Relaxed structures: I4/mcm Ir3Si(001) on Ia-3 Lu2O3(100)

4 cells of Ir3Si(001) on 1 of Lu2O3(100), with [010] along [001]; the film is strained by −2.1% and −2.1% in the plane and +1.6% along its normal. The learned potential PET-MAD placed the film on the substrate, for up to three pairs of terminations. DFT then relaxed up to 6 Å on each side of the interface, with the rest of the substrate held and the rest of the film rigid, and the same atoms of each slab alone.

The interface (72 Ir, 64 Lu, 96 O and 24 Si atoms), relaxed in r2SCAN+rVV10:
256
Lattice="10.2395 0 0 0 10.2395 0 0 0 48" pbc="T T F"
O 6.517 3.846 6.874
O 8.832 6.405 6.871
Lu 7.676 5.127 8.014
Lu 5.659 2.553 8.107
Lu 9.704 7.688 8.11
Lu 2.559 0.004 8.5
O 3.798 1.747 8.895
O 1.325 8.504 8.895
O 6.686 1.093 9.184
O 9.054 3.707 9.168
O 6.299 6.54 9.165
O 8.674 9.147 9.182
O 1.27 1.055 9.675
O 6.228 3.75 9.713
O 9.127 6.491 9.711
O 3.849 9.192 9.675
Lu 7.818 2.479 10.407
Lu 7.538 7.766 10.405
Lu 5.226 0.359 10.516
Lu 10.132 9.886 10.516
Lu 2.593 2.447 10.601
Lu 9.99 4.841 10.633
Lu 5.369 5.402 10.633
Lu 2.527 7.798 10.602
O 9.189 1.201 11.598
O 3.978 3.891 11.552
O 1.143 6.353 11.552
O 6.17 9.043 11.598
O 1.203 3.571 11.848
O 3.92 6.671 11.847
O 3.575 1.12 11.881
O 1.545 9.122 11.881
O 6.389 1.565 12.028
O 8.62 3.979 11.962
O 6.742 6.266 11.961
O 8.974 8.679 12.027
Lu 2.561 5.123 12.739
Lu 7.679 0.001 12.81
Lu 4.814 2.562 13.119
Lu 9.9 2.554 13.127
Lu 0.304 7.681 13.119
Lu 5.458 7.688 13.126
Lu 2.559 0 13.474
Lu 7.678 5.121 13.514
O 1.23 1.562 14.262
O 6.349 3.558 14.262
O 9.01 6.682 14.262
O 3.89 8.678 14.262
O 8.678 1.11 14.382
O 3.558 4.01 14.382
O 1.562 6.229 14.382
O 6.682 9.13 14.382
O 4.01 1.23 14.714
O 9.13 3.89 14.714
O 6.229 6.349 14.714
O 1.11 9.01 14.714
Lu 0 0.339 15.712
Lu 2.56 2.56 15.712
Lu 7.68 2.56 15.712
Lu 5.12 4.78 15.712
Lu 0 5.459 15.712
Lu 2.56 7.68 15.712
Lu 7.68 7.68 15.712
Lu 5.12 9.9 15.712
O 6.229 1.23 16.71
O 1.11 3.89 16.71
O 4.01 6.349 16.71
O 9.13 9.01 16.71
O 1.562 1.11 17.042
O 6.682 4.01 17.042
O 8.678 6.229 17.042
O 3.558 9.13 17.042
O 9.01 1.562 17.162
O 3.89 3.558 17.162
O 1.23 6.682 17.162
O 6.349 8.678 17.162
Lu 7.68 0 17.932
Lu 2.56 5.12 17.932
Lu 0.339 2.56 18.272
Lu 5.459 2.56 18.272
Lu 4.78 7.68 18.272
Lu 9.9 7.68 18.272
Lu 2.56 0 18.611
Lu 7.68 5.12 18.611
O 3.89 1.562 19.381
O 9.01 3.558 19.381
O 6.349 6.682 19.381
O 1.23 8.678 19.381
O 6.682 1.11 19.502
O 1.562 4.01 19.502
O 3.558 6.229 19.502
O 8.678 9.13 19.502
O 1.11 1.23 19.834
O 6.229 3.89 19.834
O 9.13 6.349 19.834
O 4.01 9.01 19.834
Lu 5.12 0.339 20.832
Lu 2.56 2.56 20.832
Lu 7.68 2.56 20.832
Lu 0 4.78 20.832
Lu 5.12 5.459 20.832
Lu 2.56 7.68 20.832
Lu 7.68 7.68 20.832
Lu 0 9.9 20.832
O 9.13 1.23 21.83
O 4.01 3.89 21.83
O 1.11 6.349 21.83
O 6.229 9.01 21.83
O 3.558 1.11 22.162
O 8.678 4.01 22.162
O 6.682 6.229 22.162
O 1.562 9.13 22.162
O 6.349 1.562 22.282
O 1.23 3.558 22.282
O 3.89 6.682 22.282
O 9.01 8.678 22.282
Lu 2.563 5.12 23
Lu 7.678 10.237 23.031
Lu 4.777 2.55 23.405
Lu 9.92 2.552 23.396
Lu 0.346 7.689 23.398
Lu 5.431 7.683 23.402
Lu 2.567 10.238 23.735
Lu 7.668 5.108 23.797
O 1.247 1.561 24.487
O 3.876 8.678 24.507
O 8.688 1.101 24.603
O 3.518 4.003 24.563
O 1.613 6.245 24.553
O 6.668 9.131 24.602
O 6.319 3.57 24.697
O 9.027 6.645 24.657
O 4.043 1.222 24.931
O 1.089 9.02 24.919
O 9.102 3.864 24.968
O 6.233 6.352 24.972
Lu 0.206 5.394 25.837
Lu 7.722 2.38 25.92
Lu 4.902 4.822 25.891
Lu 7.632 7.83 25.894
Lu 0.05 0.321 25.979
Lu 2.633 2.487 26.044
Lu 5.086 9.922 26.012
Lu 2.477 7.775 26.055
O 8.951 9.151 26.822
O 6.432 1.06 26.894
O 1.124 3.828 26.96
O 3.981 6.413 26.977
O 1.165 6.57 27.235
O 1.535 1.13 27.253
O 3.864 3.696 27.292
O 3.61 9.106 27.282
O 9.039 1.637 27.447
O 6.351 8.566 27.447
Lu 2.506 5.166 28.124
Lu 7.728 10.185 28.132
Lu 0.485 2.382 28.45
Lu 4.639 7.801 28.457
O 2.955 6.829 29.529
O 1.506 3.996 29.7
Si 7.92 7.146 30.553
Ir 10.143 6.759 30.842
Si 3.065 1.621 30.859
Si 0.547 4.487 30.949
Ir 0.756 0.989 31.008
Ir 5.405 1.474 31.045
Si 8.742 1.791 31.017
Ir 8.382 4.285 31.007
Ir 5.868 6.206 31.014
Si 3.457 6.437 31.03
Si 5.983 9.352 30.982
Ir 8.462 9.449 30.966
Ir 3.38 9.539 31.044
Si 6.018 3.814 31.083
Ir 3.635 3.99 31.078
Si 0.967 8.904 31.11
Ir 10.06 3.103 32.836
Ir 2.365 7.569 32.794
Ir 7.456 2.459 32.918
Ir 1.72 5.024 32.922
Ir 4.923 8.216 32.851
Ir 2.336 2.438 32.97
Ir 7.467 7.566 32.959
Ir 10.008 8.225 33.105
Ir 6.812 10.158 33.064
Ir 9.374 0.555 33.173
Ir 4.913 3.093 33.214
Ir 6.839 5.005 33.236
Ir 4.277 5.671 33.201
Ir 9.365 5.683 33.157
Ir 4.246 0.551 33.261
Ir 1.712 10.11 33.268
Si 0.732 4.085 35.014
Ir 0.833 6.611 35.042
Si 5.82 9.162 35.037
Ir 5.92 1.495 35.111
Ir 0.738 1.61 35.077
Si 3.208 1.592 35.118
Si 8.371 1.573 35.092
Ir 8.5 4.034 35.088
Ir 3.244 4.062 35.097
Si 3.257 6.7 35.096
Ir 5.882 6.703 35.09
Si 8.368 6.681 35.09
Ir 3.362 9.125 35.114
Ir 8.401 9.158 35.091
Si 5.859 4.053 35.17
Si 0.688 9.132 35.151
Ir 2.37 0.545 37.13
Ir 7.49 0.545 37.13
Ir 4.29 2.463 37.128
Ir 9.41 2.463 37.128
Ir 1.731 3.103 37.127
Ir 6.85 3.103 37.127
Ir 4.931 5.023 37.13
Ir 10.051 5.023 37.13
Ir 2.37 5.665 37.13
Ir 7.49 5.665 37.13
Ir 4.29 7.582 37.128
Ir 9.41 7.582 37.128
Ir 1.731 8.223 37.127
Ir 6.85 8.223 37.127
Ir 4.931 10.142 37.13
Ir 10.051 10.142 37.13
Ir 0.773 1.504 39.128
Si 3.337 1.499 39.119
Ir 5.893 1.504 39.128
Si 8.457 1.499 39.119
Si 0.773 4.06 39.118
Ir 3.33 4.059 39.128
Si 5.893 4.06 39.118
Ir 8.45 4.059 39.128
Ir 0.773 6.624 39.128
Si 3.337 6.619 39.119
Ir 5.893 6.624 39.128
Si 8.457 6.619 39.119
Si 0.773 9.18 39.118
Ir 3.33 9.179 39.128
Si 5.893 9.18 39.118
Ir 8.45 9.179 39.128
Ir 4.261 0.57 41.09
Ir 9.381 0.57 41.09
Ir 2.397 2.429 41.086
Ir 7.517 2.429 41.086
Ir 4.956 3.129 41.085
Ir 10.076 3.129 41.085
Ir 1.702 4.99 41.086
Ir 6.822 4.99 41.086
Ir 4.261 5.689 41.09
Ir 9.381 5.689 41.09
Ir 2.397 7.549 41.086
Ir 7.517 7.549 41.086
Ir 4.956 8.249 41.085
Ir 10.076 8.249 41.085
Ir 1.702 10.11 41.086
Ir 6.822 10.11 41.086

The strained slab of I4/mcm Ir3Si(001) alone (72 Ir and 24 Si atoms), relaxed in r2SCAN+rVV10:
96
Lattice="10.2395 0 0 0 10.2395 0 0 0 24" pbc="T T F"
Ir 0.842 1.29 7.094
Ir 5.796 1.303 7.101
Si 3.428 1.683 7.071
Si 8.665 1.682 7.084
Si 0.918 3.911 7.066
Si 6.039 3.876 7.109
Ir 3.33 4.26 7.098
Ir 8.449 4.282 7.095
Ir 0.675 6.423 7.101
Ir 5.962 6.41 7.094
Si 3.545 6.801 7.084
Si 8.547 6.803 7.071
Si 0.919 8.996 7.11
Si 6.039 9.03 7.066
Ir 3.328 9.402 7.095
Ir 8.451 9.38 7.098
Ir 7.476 2.462 9.003
Ir 10.049 3.091 9.016
Ir 2.356 7.582 9.003
Ir 4.929 8.211 9.016
Ir 2.37 2.469 9.064
Ir 4.92 3.104 9.071
Ir 7.49 7.589 9.064
Ir 10.04 8.223 9.072
Ir 4.268 0.543 9.217
Ir 9.396 0.549 9.195
Ir 1.708 5.023 9.178
Ir 6.838 5.017 9.222
Ir 4.276 5.669 9.194
Ir 9.387 5.663 9.217
Ir 1.718 10.137 9.222
Ir 6.828 10.143 9.178
Ir 0.755 1.544 11.134
Ir 5.893 1.534 11.134
Si 8.384 1.538 11.141
Si 0.713 4.04 11.142
Ir 3.313 4.034 11.136
Ir 8.452 4.015 11.133
Ir 0.774 6.654 11.134
Si 3.264 6.657 11.141
Ir 5.875 6.664 11.134
Ir 3.333 9.134 11.133
Si 5.833 9.159 11.142
Ir 8.432 9.154 11.136
Si 3.268 1.537 11.159
Si 5.827 4.032 11.159
Si 8.387 6.657 11.159
Si 0.708 9.151 11.16
Ir 2.369 0.543 13.173
Ir 7.489 0.543 13.173
Ir 4.289 2.461 13.171
Ir 9.408 2.461 13.171
Ir 1.729 3.101 13.17
Ir 6.849 3.101 13.17
Ir 4.929 5.021 13.173
Ir 10.049 5.021 13.173
Ir 2.369 5.663 13.173
Ir 7.489 5.663 13.173
Ir 4.289 7.581 13.171
Ir 9.408 7.581 13.171
Ir 1.729 8.221 13.17
Ir 6.849 8.221 13.17
Ir 4.929 10.141 13.173
Ir 10.049 10.141 13.173
Ir 0.771 1.502 15.171
Si 3.335 1.498 15.162
Ir 5.891 1.502 15.171
Si 8.455 1.498 15.162
Si 0.772 4.058 15.161
Ir 3.328 4.057 15.171
Si 5.891 4.058 15.161
Ir 8.448 4.057 15.171
Ir 0.771 6.622 15.171
Si 3.335 6.617 15.162
Ir 5.891 6.622 15.171
Si 8.455 6.617 15.162
Si 0.772 9.178 15.161
Ir 3.328 9.177 15.171
Si 5.891 9.178 15.161
Ir 8.448 9.177 15.171
Ir 4.26 0.568 17.133
Ir 9.38 0.568 17.133
Ir 2.396 2.428 17.129
Ir 7.515 2.428 17.129
Ir 4.955 3.127 17.128
Ir 10.074 3.127 17.128
Ir 1.7 4.988 17.128
Ir 6.82 4.988 17.128
Ir 4.26 5.687 17.133
Ir 9.38 5.687 17.133
Ir 2.396 7.548 17.129
Ir 7.515 7.548 17.129
Ir 4.955 8.247 17.128
Ir 10.074 8.247 17.128
Ir 1.7 10.108 17.128
Ir 6.82 10.108 17.128

The interface (72 Ir, 64 Lu, 96 O and 24 Si atoms), relaxed in r2SCAN+rVV10:
256
Lattice="10.2395 0 0 0 10.2395 0 0 0 48" pbc="T T F"
O 8.832 6.405 6.85
O 6.517 3.846 6.853
Lu 7.676 5.127 7.992
Lu 5.659 2.553 8.086
Lu 9.704 7.688 8.088
Lu 2.559 0.004 8.478
O 3.798 1.747 8.873
O 1.325 8.504 8.873
O 9.054 3.707 9.146
O 6.299 6.54 9.143
O 6.686 1.093 9.162
O 8.674 9.147 9.16
O 1.27 1.055 9.653
O 6.228 3.75 9.691
O 9.127 6.491 9.689
O 3.849 9.192 9.653
Lu 7.818 2.479 10.385
Lu 7.538 7.766 10.383
Lu 5.226 0.359 10.494
Lu 10.132 9.886 10.494
Lu 2.593 2.447 10.579
Lu 9.99 4.841 10.611
Lu 5.369 5.402 10.611
Lu 2.527 7.798 10.58
O 3.978 3.891 11.53
O 1.143 6.353 11.53
O 9.189 1.201 11.576
O 6.17 9.043 11.576
O 1.203 3.571 11.826
O 3.92 6.671 11.825
O 3.575 1.12 11.859
O 8.62 3.979 11.941
O 6.742 6.266 11.939
O 1.545 9.122 11.859
O 6.389 1.565 12.006
O 8.974 8.679 12.006
Lu 2.561 5.123 12.717
Lu 7.679 0.001 12.788
Lu 4.814 2.562 13.097
Lu 9.9 2.554 13.105
Lu 0.304 7.681 13.097
Lu 5.458 7.688 13.104
Lu 2.559 0 13.452
Lu 7.678 5.121 13.492
O 1.23 1.562 14.24
O 6.349 3.558 14.24
O 9.01 6.682 14.24
O 3.89 8.678 14.24
O 8.678 1.11 14.36
O 3.558 4.01 14.36
O 1.562 6.229 14.36
O 6.682 9.13 14.36
O 4.01 1.23 14.692
O 9.13 3.89 14.692
O 6.229 6.349 14.692
O 1.11 9.01 14.692
Lu 0 0.339 15.69
Lu 2.56 2.56 15.69
Lu 7.68 2.56 15.69
Lu 5.12 4.78 15.69
Lu 0 5.459 15.69
Lu 2.56 7.68 15.69
Lu 7.68 7.68 15.69
Lu 5.12 9.9 15.69
O 6.229 1.23 16.688
O 1.11 3.89 16.688
O 4.01 6.349 16.688
O 9.13 9.01 16.688
O 1.562 1.11 17.02
O 6.682 4.01 17.02
O 8.678 6.229 17.02
O 3.558 9.13 17.02
O 9.01 1.562 17.14
O 3.89 3.558 17.14
O 1.23 6.682 17.14
O 6.349 8.678 17.14
Lu 7.68 0 17.91
Lu 2.56 5.12 17.91
Lu 0.339 2.56 18.25
Lu 5.459 2.56 18.25
Lu 4.78 7.68 18.25
Lu 9.9 7.68 18.25
Lu 2.56 0 18.59
Lu 7.68 5.12 18.59
O 3.89 1.562 19.36
O 9.01 3.558 19.36
O 6.349 6.682 19.36
O 1.23 8.678 19.36
O 6.682 1.11 19.48
O 1.562 4.01 19.48
O 3.558 6.229 19.48
O 8.678 9.13 19.48
O 1.11 1.23 19.812
O 6.229 3.89 19.812
O 9.13 6.349 19.812
O 4.01 9.01 19.812
Lu 5.12 0.339 20.81
Lu 2.56 2.56 20.81
Lu 7.68 2.56 20.81
Lu 0 4.78 20.81
Lu 5.12 5.459 20.81
Lu 2.56 7.68 20.81
Lu 7.68 7.68 20.81
Lu 0 9.9 20.81
O 9.13 1.23 21.808
O 4.01 3.89 21.808
O 1.11 6.349 21.808
O 6.229 9.01 21.808
O 3.558 1.11 22.14
O 8.678 4.01 22.14
O 6.682 6.229 22.14
O 1.562 9.13 22.14
O 6.349 1.562 22.26
O 1.23 3.558 22.26
O 3.89 6.682 22.26
O 9.01 8.678 22.26
Lu 2.566 5.12 22.978
Lu 7.68 10.237 23.001
Lu 9.925 2.55 23.374
Lu 4.773 2.556 23.383
Lu 0.347 7.694 23.371
Lu 5.434 7.682 23.381
Lu 2.562 0.005 23.712
Lu 7.663 5.117 23.775
O 1.248 1.563 24.481
O 1.626 6.26 24.518
O 3.874 8.679 24.476
O 8.689 1.095 24.574
O 3.511 4.003 24.555
O 9.029 6.652 24.631
O 6.677 9.133 24.574
O 6.303 3.586 24.67
O 4.044 1.224 24.901
O 9.091 3.865 24.937
O 1.079 9.026 24.901
O 6.232 6.361 24.971
Lu 0.218 5.389 25.784
Lu 7.705 2.384 25.861
Lu 4.884 4.831 25.885
Lu 7.651 7.851 25.879
Lu 0.046 0.325 25.972
Lu 2.469 7.778 26.028
Lu 5.089 9.923 25.963
Lu 2.645 2.468 26.051
O 8.941 9.179 26.846
O 6.409 1.083 26.854
O 1.145 3.821 26.883
O 3.955 6.413 26.984
O 1.146 6.575 27.182
O 3.6 9.138 27.237
O 1.516 1.131 27.263
O 3.858 3.708 27.31
O 9.01 1.68 27.402
O 6.339 8.589 27.398
Lu 7.683 0.01 28.124
Lu 2.453 5.172 28.124
Lu 0.429 2.437 28.401
Lu 4.642 7.855 28.412
O 2.833 6.954 29.446
O 0.799 4.412 29.474
Ir 9.127 1.031 30.927
Ir 6.576 1.743 30.916
Ir 4.03 6.157 30.913
Ir 6.557 6.847 30.939
Ir 1.42 6.85 30.9
Ir 7.25 9.412 30.922
Ir 4.03 1.036 31.035
Ir 4.763 3.606 31.002
Ir 9.807 3.61 30.954
Ir 2.178 4.186 30.996
Ir 7.299 4.295 30.99
Ir 9.084 6.193 31.042
Ir 9.811 8.732 30.967
Ir 1.468 1.684 31.09
Ir 4.742 8.748 31.148
Ir 2.148 9.424 31.051
Ir 8.223 2.671 32.929
Ir 5.586 5.247 32.933
Ir 0.474 0.058 32.971
Si 3.096 0.117 32.997
Si 8.197 0.101 32.958
Ir 5.699 0.21 32.972
Si 0.483 2.721 32.98
Ir 3.128 2.692 32.982
Si 5.665 2.65 32.972
Si 3.093 5.24 32.958
Si 8.205 5.199 32.99
Ir 0.553 5.315 32.955
Si 5.756 7.696 33.012
Si 0.58 7.811 32.959
Ir 3.071 7.787 32.978
Ir 8.268 7.839 32.95
Ir 7.268 6.191 34.949
Ir 2.14 1.07 34.968
Ir 7.278 1.081 34.998
Ir 4.707 1.732 35.014
Ir 9.827 1.723 34.978
Ir 1.487 3.634 34.962
Ir 6.604 3.63 34.966
Ir 4.049 4.29 34.993
Ir 9.17 4.288 34.979
Ir 2.142 6.192 34.996
Ir 4.699 6.849 34.994
Ir 9.825 6.854 34.981
Ir 1.493 8.752 35.003
Ir 6.611 8.762 34.971
Ir 4.055 9.411 34.971
Ir 9.165 9.402 35.009
Ir 0.538 0.12 37.011
Si 3.099 0.123 37.003
Ir 5.658 0.12 37.011
Si 8.219 0.123 37.003
Si 0.537 2.685 37.005
Ir 3.104 2.683 37.016
Si 5.657 2.685 37.005
Ir 8.223 2.683 37.016
Ir 0.538 5.24 37.011
Si 3.099 5.243 37.003
Ir 5.658 5.24 37.011
Si 8.219 5.243 37.003
Si 0.537 7.805 37.005
Ir 3.104 7.803 37.016
Si 5.657 7.805 37.005
Ir 8.223 7.803 37.016
Ir 4.06 1.081 39.016
Ir 9.179 1.081 39.016
Ir 1.498 1.723 39.009
Ir 6.618 1.723 39.009
Ir 4.7 3.641 39.02
Ir 9.819 3.641 39.02
Ir 2.14 4.284 39.011
Ir 7.26 4.284 39.011
Ir 4.06 6.201 39.016
Ir 9.179 6.201 39.016
Ir 1.498 6.843 39.009
Ir 6.618 6.843 39.009
Ir 4.7 8.761 39.02
Ir 9.819 8.761 39.02
Ir 2.14 9.403 39.011
Ir 7.26 9.403 39.011
Ir 0.549 0.125 41.027
Ir 5.669 0.125 41.027
Ir 3.089 2.681 41.026
Ir 8.209 2.681 41.026
Ir 0.549 5.244 41.027
Ir 5.669 5.244 41.027
Ir 3.089 7.801 41.026
Ir 8.209 7.801 41.026
Si 3.109 0.114 41.081
Si 8.229 0.114 41.081
Si 0.532 2.675 41.081
Si 5.652 2.675 41.081
Si 3.109 5.234 41.081
Si 8.229 5.234 41.081
Si 0.532 7.795 41.081
Si 5.652 7.795 41.081

The strained slab of I4/mcm Ir3Si(001) alone (72 Ir and 24 Si atoms), relaxed in r2SCAN+rVV10:
96
Lattice="10.2395 0 0 0 10.2395 0 0 0 24" pbc="T T F"
Ir 1.445 1.784 6.947
Ir 6.564 1.783 6.948
Ir 2.17 4.343 6.947
Ir 7.29 4.343 6.947
Ir 1.445 6.903 6.948
Ir 6.565 6.903 6.948
Ir 2.17 9.463 6.947
Ir 7.29 9.463 6.948
Ir 4.004 1.056 6.953
Ir 9.124 1.056 6.952
Ir 4.731 3.616 6.952
Ir 9.85 3.616 6.952
Ir 4.004 6.176 6.953
Ir 9.124 6.176 6.953
Ir 4.73 8.736 6.952
Ir 9.85 8.736 6.952
Ir 0.529 0.146 8.912
Si 3.082 0.141 8.933
Ir 5.649 0.145 8.912
Si 8.202 0.142 8.933
Si 0.531 2.701 8.933
Ir 3.086 2.705 8.912
Si 5.651 2.702 8.933
Ir 8.206 2.705 8.912
Ir 0.529 5.266 8.912
Si 3.081 5.261 8.932
Ir 5.649 5.266 8.912
Si 8.201 5.262 8.933
Si 0.531 7.821 8.933
Ir 3.087 7.825 8.912
Si 5.65 7.821 8.933
Ir 8.206 7.825 8.912
Ir 2.135 1.099 10.932
Ir 7.255 1.099 10.932
Ir 4.695 1.753 10.93
Ir 9.814 1.753 10.93
Ir 1.48 3.657 10.931
Ir 6.6 3.657 10.931
Ir 4.04 4.313 10.928
Ir 9.159 4.313 10.928
Ir 2.135 6.218 10.932
Ir 7.255 6.218 10.932
Ir 4.695 6.873 10.93
Ir 9.814 6.873 10.93
Ir 1.48 8.777 10.931
Ir 6.6 8.777 10.931
Ir 4.04 9.433 10.929
Ir 9.159 9.433 10.928
Ir 0.525 0.144 12.959
Si 3.086 0.147 12.951
Ir 5.645 0.144 12.959
Si 8.206 0.147 12.951
Si 0.524 2.709 12.952
Ir 3.09 2.707 12.964
Si 5.644 2.709 12.952
Ir 8.21 2.707 12.964
Ir 0.525 5.264 12.959
Si 3.086 5.266 12.951
Ir 5.645 5.264 12.959
Si 8.206 5.266 12.951
Si 0.524 7.828 12.952
Ir 3.09 7.826 12.964
Si 5.644 7.828 12.952
Ir 8.21 7.826 12.964
Ir 4.046 1.105 14.963
Ir 9.166 1.105 14.963
Ir 1.485 1.747 14.957
Ir 6.605 1.747 14.957
Ir 4.686 3.665 14.968
Ir 9.806 3.665 14.968
Ir 2.127 4.307 14.959
Ir 7.246 4.307 14.959
Ir 4.046 6.225 14.963
Ir 9.166 6.225 14.963
Ir 1.485 6.866 14.957
Ir 6.605 6.866 14.957
Ir 4.686 8.784 14.968
Ir 9.806 8.784 14.968
Ir 2.127 9.427 14.959
Ir 7.246 9.427 14.959
Ir 0.536 0.148 16.975
Si 3.096 0.137 17.028
Ir 5.656 0.148 16.975
Si 8.216 0.137 17.028
Si 0.519 2.699 17.029
Ir 3.076 2.704 16.974
Si 5.639 2.699 17.029
Ir 8.196 2.704 16.974
Ir 0.536 5.268 16.975
Si 3.096 5.257 17.028
Ir 5.656 5.268 16.975
Si 8.216 5.257 17.028
Si 0.519 7.818 17.029
Ir 3.076 7.824 16.974
Si 5.639 7.818 17.029
Ir 8.196 7.824 16.974
